Relaxed structures: La2AgIn3

Hydrostatic pressure was applied to La2AgIn3. The atoms and the lattice relaxed at each pressure.

La2AgIn3 (P3m1), relaxed in WC (GPAW):
{"group": "P3m1", "cell": {"a": 4.871, "c": 7.768}, "sites": [["Ag", "1b", "1/3", "2/3", 0.1981], ["In", "1b", "1/3", "2/3", 0.7875], ["In", "1c", "2/3", "1/3", 0.2568], ["In", "1c", "2/3", "1/3", 0.685], ["La", "1a", 0, 0, 0.0012], ["La", "1a", 0, 0, 0.4711]]}

La2AgIn3 (P3m1), relaxed in MS1 (VASP):
{"group": "P3m1", "cell": {"a": 4.902, "c": 7.902}, "sites": [["Ag", "1b", "1/3", "2/3", 0.1965], ["In", "1b", "1/3", "2/3", 0.7898], ["In", "1c", "2/3", "1/3", 0.2569], ["In", "1c", "2/3", "1/3", 0.6837], ["La", "1a", 0, 0, 0.0024], ["La", "1a", 0, 0, 0.4705]]}

La2AgIn3 (P3m1), relaxed in r2SCAN+SOC (our DFT code):
{"group": "P3m1", "cell": {"a": 4.914, "c": 7.984}, "sites": [["Ag", "1b", "1/3", "2/3", 0.1983], ["In", "1b", "1/3", "2/3", 0.788], ["In", "1c", "2/3", "1/3", 0.2589], ["In", "1c", "2/3", "1/3", 0.6825], ["La", "1a", 0, 0, 0.0021], ["La", "1a", 0, 0, 0.4701]]}

La2AgIn3 (P3m1), relaxed in HISS (our DFT code):
{"group": "P3m1", "cell": {"a": 4.919, "c": 7.955}, "sites": [["Ag", "1b", "1/3", "2/3", 0.1998], ["In", "1b", "1/3", "2/3", 0.7859], ["In", "1c", "2/3", "1/3", 0.2588], ["In", "1c", "2/3", "1/3", 0.6837], ["La", "1a", 0, 0, 0.0003], ["La", "1a", 0, 0, 0.4713]]}

La2AgIn3 (P3m1), relaxed in AM05 (SIESTA):
{"group": "P3m1", "cell": {"a": 4.908, "c": 7.72}, "sites": [["Ag", "1b", "1/3", "2/3", 0.2008], ["In", "1b", "1/3", "2/3", 0.7863], ["In", "1c", "2/3", "1/3", 0.2542], ["In", "1c", "2/3", "1/3", 0.6871], ["La", "1a", 0, 0, 0], ["La", "1a", 0, 0, 0.4714]]}

La2AgIn3 (P3m1), at 1.5 GPa, relaxed in r2SCAN (our DFT code):
{"group": "P3m1", "cell": {"a": 4.888, "c": 7.878}, "sites": [["Ag", "1b", "1/3", "2/3", 0.1981], ["In", "1b", "1/3", "2/3", 0.7876], ["In", "1c", "2/3", "1/3", 0.2589], ["In", "1c", "2/3", "1/3", 0.6832], ["La", "1a", 0, 0, 0.0015], ["La", "1a", 0, 0, 0.4706]]}

La2AgIn3 (P3m1), at 1.5 GPa, relaxed in PBEsol (our DFT code):
{"group": "P3m1", "cell": {"a": 4.851, "c": 7.652}, "sites": [["Ag", "1b", "1/3", "2/3", 0.198], ["In", "1b", "1/3", "2/3", 0.7873], ["In", "1c", "2/3", "1/3", 0.2564], ["In", "1c", "2/3", "1/3", 0.6858], ["La", "1a", 0, 0, 0.001], ["La", "1a", 0, 0, 0.4713]]}

La2AgIn3 (P3m1), at 1.5 GPa, relaxed in r2SCAN+SOC (our DFT code):
{"group": "P3m1", "cell": {"a": 4.885, "c": 7.878}, "sites": [["Ag", "1b", "1/3", "2/3", 0.1979], ["In", "1b", "1/3", "2/3", 0.7876], ["In", "1c", "2/3", "1/3", 0.2589], ["In", "1c", "2/3", "1/3", 0.6832], ["La", "1a", 0, 0, 0.0015], ["La", "1a", 0, 0, 0.4706]]}

La2AgIn3 (P3m1), at 1.5 GPa, relaxed in HISS (our DFT code):
{"group": "P3m1", "cell": {"a": 4.889, "c": 7.858}, "sites": [["Ag", "1b", "1/3", "2/3", 0.1995], ["In", "1b", "1/3", "2/3", 0.7856], ["In", "1c", "2/3", "1/3", 0.2589], ["In", "1c", "2/3", "1/3", 0.6844], ["La", "1a", 0, 0, 0.4717], ["La", "1a", 0, 0, 0.9998]]}

La2AgIn3 (P3m1), at 1.5 GPa, relaxed in HSE06 (our DFT code):
{"group": "P3m1", "cell": {"a": 4.897, "c": 7.84}, "sites": [["Ag", "1b", "1/3", "2/3", 0.199], ["In", "1b", "1/3", "2/3", 0.7865], ["In", "1c", "2/3", "1/3", 0.2581], ["In", "1c", "2/3", "1/3", 0.6844], ["La", "1a", 0, 0, 0], ["La", "1a", 0, 0, 0.4718]]}

La2AgIn3 (P3m1), at 1.5 GPa, relaxed in AM05 (SIESTA):
{"group": "P3m1", "cell": {"a": 4.883, "c": 7.608}, "sites": [["Ag", "1b", "1/3", "2/3", 0.2009], ["In", "1b", "1/3", "2/3", 0.7852], ["In", "1c", "2/3", "1/3", 0.2543], ["In", "1c", "2/3", "1/3", 0.6878], ["La", "1a", 0, 0, 0.4718], ["La", "1a", 0, 0, 0.9998]]}

La2AgIn3 (P3m1), at 3 GPa, relaxed in r2SCAN (our DFT code):
{"group": "P3m1", "cell": {"a": 4.862, "c": 7.781}, "sites": [["Ag", "1b", "1/3", "2/3", 0.1979], ["In", "1b", "1/3", "2/3", 0.7872], ["In", "1c", "2/3", "1/3", 0.2589], ["In", "1c", "2/3", "1/3", 0.6839], ["La", "1a", 0, 0, 0.001], ["La", "1a", 0, 0, 0.471]]}

La2AgIn3 (P3m1), at 3 GPa, relaxed in PBEsol (our DFT code):
{"group": "P3m1", "cell": {"a": 4.829, "c": 7.55}, "sites": [["Ag", "1b", "1/3", "2/3", 0.1984], ["In", "1b", "1/3", "2/3", 0.7863], ["In", "1c", "2/3", "1/3", 0.2562], ["In", "1c", "2/3", "1/3", 0.6868], ["La", "1a", 0, 0, 0.0007], ["La", "1a", 0, 0, 0.4715]]}

La2AgIn3 (P3m1), at 3 GPa, relaxed in MS1 (VASP):
{"group": "P3m1", "cell": {"a": 4.846, "c": 7.712}, "sites": [["Ag", "1b", "1/3", "2/3", 0.1953], ["In", "1b", "1/3", "2/3", 0.7876], ["In", "1c", "2/3", "1/3", 0.2587], ["In", "1c", "2/3", "1/3", 0.6854], ["La", "1a", 0, 0, 0.0015], ["La", "1a", 0, 0, 0.4713]]}

La2AgIn3 (P3m1), at 3 GPa, relaxed in r2SCAN+SOC (our DFT code):
{"group": "P3m1", "cell": {"a": 4.859, "c": 7.782}, "sites": [["Ag", "1b", "1/3", "2/3", 0.1978], ["In", "1b", "1/3", "2/3", 0.7872], ["In", "1c", "2/3", "1/3", 0.2589], ["In", "1c", "2/3", "1/3", 0.6839], ["La", "1a", 0, 0, 0.001], ["La", "1a", 0, 0, 0.471]]}

La2AgIn3 (P3m1), at 3 GPa, relaxed in HISS (our DFT code):
{"group": "P3m1", "cell": {"a": 4.862, "c": 7.771}, "sites": [["Ag", "1b", "1/3", "2/3", 0.1992], ["In", "1b", "1/3", "2/3", 0.7852], ["In", "1c", "2/3", "1/3", 0.2588], ["In", "1c", "2/3", "1/3", 0.6851], ["La", "1a", 0, 0, 0.4721], ["La", "1a", 0, 0, 0.9994]]}

La2AgIn3 (P3m1), at 3 GPa, relaxed in HSE06 (our DFT code):
{"group": "P3m1", "cell": {"a": 4.87, "c": 7.75}, "sites": [["Ag", "1b", "1/3", "2/3", 0.1988], ["In", "1b", "1/3", "2/3", 0.7861], ["In", "1c", "2/3", "1/3", 0.258], ["In", "1c", "2/3", "1/3", 0.6851], ["La", "1a", 0, 0, 0.4721], ["La", "1a", 0, 0, 0.9996]]}

La2AgIn3 (P3m1), at 3 GPa, relaxed in AM05 (SIESTA):
{"group": "P3m1", "cell": {"a": 4.863, "c": 7.493}, "sites": [["Ag", "1b", "1/3", "2/3", 0.2018], ["In", "1b", "1/3", "2/3", 0.7835], ["In", "1c", "2/3", "1/3", 0.2539], ["In", "1c", "2/3", "1/3", 0.689], ["La", "1a", 0, 0, 0.4721], ["La", "1a", 0, 0, 0.9995]]}

La2AgIn3 (P3m1), at 4.5 GPa, relaxed in r2SCAN (our DFT code):
{"group": "P3m1", "cell": {"a": 4.839, "c": 7.693}, "sites": [["Ag", "1b", "1/3", "2/3", 0.1979], ["In", "1b", "1/3", "2/3", 0.7867], ["In", "1c", "2/3", "1/3", 0.2588], ["In", "1c", "2/3", "1/3", 0.6845], ["La", "1a", 0, 0, 0.0006], ["La", "1a", 0, 0, 0.4713]]}

La2AgIn3 (P3m1), at 4.5 GPa, relaxed in PBEsol (our DFT code):
{"group": "P3m1", "cell": {"a": 4.811, "c": 7.451}, "sites": [["Ag", "1b", "1/3", "2/3", 0.1991], ["In", "1b", "1/3", "2/3", 0.785], ["In", "1c", "2/3", "1/3", 0.2558], ["In", "1c", "2/3", "1/3", 0.688], ["La", "1a", 0, 0, 0.0006], ["La", "1a", 0, 0, 0.4715]]}

La2AgIn3 (P3m1), at 4.5 GPa, relaxed in MS1 (VASP):
{"group": "P3m1", "cell": {"a": 4.823, "c": 7.622}, "sites": [["Ag", "1b", "1/3", "2/3", 0.1958], ["In", "1b", "1/3", "2/3", 0.7868], ["In", "1c", "2/3", "1/3", 0.2581], ["In", "1c", "2/3", "1/3", 0.686], ["La", "1a", 0, 0, 0.0013], ["La", "1a", 0, 0, 0.4717]]}

La2AgIn3 (P3m1), at 4.5 GPa, relaxed in r2SCAN+SOC (our DFT code):
{"group": "P3m1", "cell": {"a": 4.836, "c": 7.695}, "sites": [["Ag", "1b", "1/3", "2/3", 0.1977], ["In", "1b", "1/3", "2/3", 0.7868], ["In", "1c", "2/3", "1/3", 0.2589], ["In", "1c", "2/3", "1/3", 0.6845], ["La", "1a", 0, 0, 0.0006], ["La", "1a", 0, 0, 0.4713]]}

La2AgIn3 (P3m1), at 4.5 GPa, relaxed in HISS (our DFT code):
{"group": "P3m1", "cell": {"a": 4.838, "c": 7.691}, "sites": [["Ag", "1b", "1/3", "2/3", 0.1991], ["In", "1b", "1/3", "2/3", 0.7848], ["In", "1c", "2/3", "1/3", 0.2588], ["In", "1c", "2/3", "1/3", 0.6857], ["La", "1a", 0, 0, 0.4724], ["La", "1a", 0, 0, 0.999]]}

La2AgIn3 (P3m1), at 4.5 GPa, relaxed in HSE06 (our DFT code):
{"group": "P3m1", "cell": {"a": 4.845, "c": 7.667}, "sites": [["Ag", "1b", "1/3", "2/3", 0.1988], ["In", "1b", "1/3", "2/3", 0.7856], ["In", "1c", "2/3", "1/3", 0.258], ["In", "1c", "2/3", "1/3", 0.6858], ["La", "1a", 0, 0, 0.4724], ["La", "1a", 0, 0, 0.9992]]}

La2AgIn3 (P3m1), at 4.5 GPa, relaxed in AM05 (SIESTA):
{"group": "P3m1", "cell": {"a": 4.848, "c": 7.384}, "sites": [["Ag", "1b", "1/3", "2/3", 0.2029], ["In", "1b", "1/3", "2/3", 0.7817], ["In", "1c", "2/3", "1/3", 0.2533], ["In", "1c", "2/3", "1/3", 0.6905], ["La", "1a", 0, 0, 0.4722], ["La", "1a", 0, 0, 0.9993]]}

La2AgIn3 (P3m1), at 6 GPa, relaxed in r2SCAN (our DFT code):
{"group": "P3m1", "cell": {"a": 4.819, "c": 7.61}, "sites": [["Ag", "1b", "1/3", "2/3", 0.198], ["In", "1b", "1/3", "2/3", 0.7863], ["In", "1c", "2/3", "1/3", 0.2586], ["In", "1c", "2/3", "1/3", 0.6851], ["La", "1a", 0, 0, 0.0002], ["La", "1a", 0, 0, 0.4715]]}

La2AgIn3 (P3m1), at 6 GPa, relaxed in PBEsol (our DFT code):
{"group": "P3m1", "cell": {"a": 4.797, "c": 7.344}, "sites": [["Ag", "1b", "1/3", "2/3", 0.2003], ["In", "1b", "1/3", "2/3", 0.7833], ["In", "1c", "2/3", "1/3", 0.255], ["In", "1c", "2/3", "1/3", 0.6893], ["La", "1a", 0, 0, 0.0006], ["La", "1a", 0, 0, 0.4712]]}

La2AgIn3 (P3m1), at 6 GPa, relaxed in WC (GPAW):
{"group": "P3m1", "cell": {"a": 4.794, "c": 7.357}, "sites": [["Ag", "1b", "1/3", "2/3", 0.2004], ["In", "1b", "1/3", "2/3", 0.7829], ["In", "1c", "2/3", "1/3", 0.2555], ["In", "1c", "2/3", "1/3", 0.6892], ["La", "1a", 0, 0, 0.0002], ["La", "1a", 0, 0, 0.4716]]}

La2AgIn3 (P3m1), at 6 GPa, relaxed in MS1 (VASP):
{"group": "P3m1", "cell": {"a": 4.803, "c": 7.531}, "sites": [["Ag", "1b", "1/3", "2/3", 0.1965], ["In", "1b", "1/3", "2/3", 0.7854], ["In", "1c", "2/3", "1/3", 0.2578], ["In", "1c", "2/3", "1/3", 0.6868], ["La", "1a", 0, 0, 0.0011], ["La", "1a", 0, 0, 0.4721]]}

La2AgIn3 (P3m1), at 6 GPa, relaxed in r2SCAN+SOC (our DFT code):
{"group": "P3m1", "cell": {"a": 4.815, "c": 7.614}, "sites": [["Ag", "1b", "1/3", "2/3", 0.1977], ["In", "1b", "1/3", "2/3", 0.7864], ["In", "1c", "2/3", "1/3", 0.2588], ["In", "1c", "2/3", "1/3", 0.6851], ["La", "1a", 0, 0, 0.0002], ["La", "1a", 0, 0, 0.4716]]}

La2AgIn3 (P3m1), at 6 GPa, relaxed in HISS (our DFT code):
{"group": "P3m1", "cell": {"a": 4.816, "c": 7.616}, "sites": [["Ag", "1b", "1/3", "2/3", 0.1991], ["In", "1b", "1/3", "2/3", 0.7844], ["In", "1c", "2/3", "1/3", 0.2587], ["In", "1c", "2/3", "1/3", 0.6863], ["La", "1a", 0, 0, 0.4726], ["La", "1a", 0, 0, 0.9987]]}

La2AgIn3 (P3m1), at 6 GPa, relaxed in HSE06 (our DFT code):
{"group": "P3m1", "cell": {"a": 4.823, "c": 7.59}, "sites": [["Ag", "1b", "1/3", "2/3", 0.1989], ["In", "1b", "1/3", "2/3", 0.7851], ["In", "1c", "2/3", "1/3", 0.2578], ["In", "1c", "2/3", "1/3", 0.6864], ["La", "1a", 0, 0, 0.4726], ["La", "1a", 0, 0, 0.9989]]}

La2AgIn3 (P3m1), at 6 GPa, relaxed in AM05 (SIESTA):
{"group": "P3m1", "cell": {"a": 4.839, "c": 7.248}, "sites": [["Ag", "1b", "1/3", "2/3", 0.2054], ["In", "1b", "1/3", "2/3", 0.7787], ["In", "1c", "2/3", "1/3", 0.2522], ["In", "1c", "2/3", "1/3", 0.6925], ["La", "1a", 0, 0, 0.4719], ["La", "1a", 0, 0, 0.9991]]}
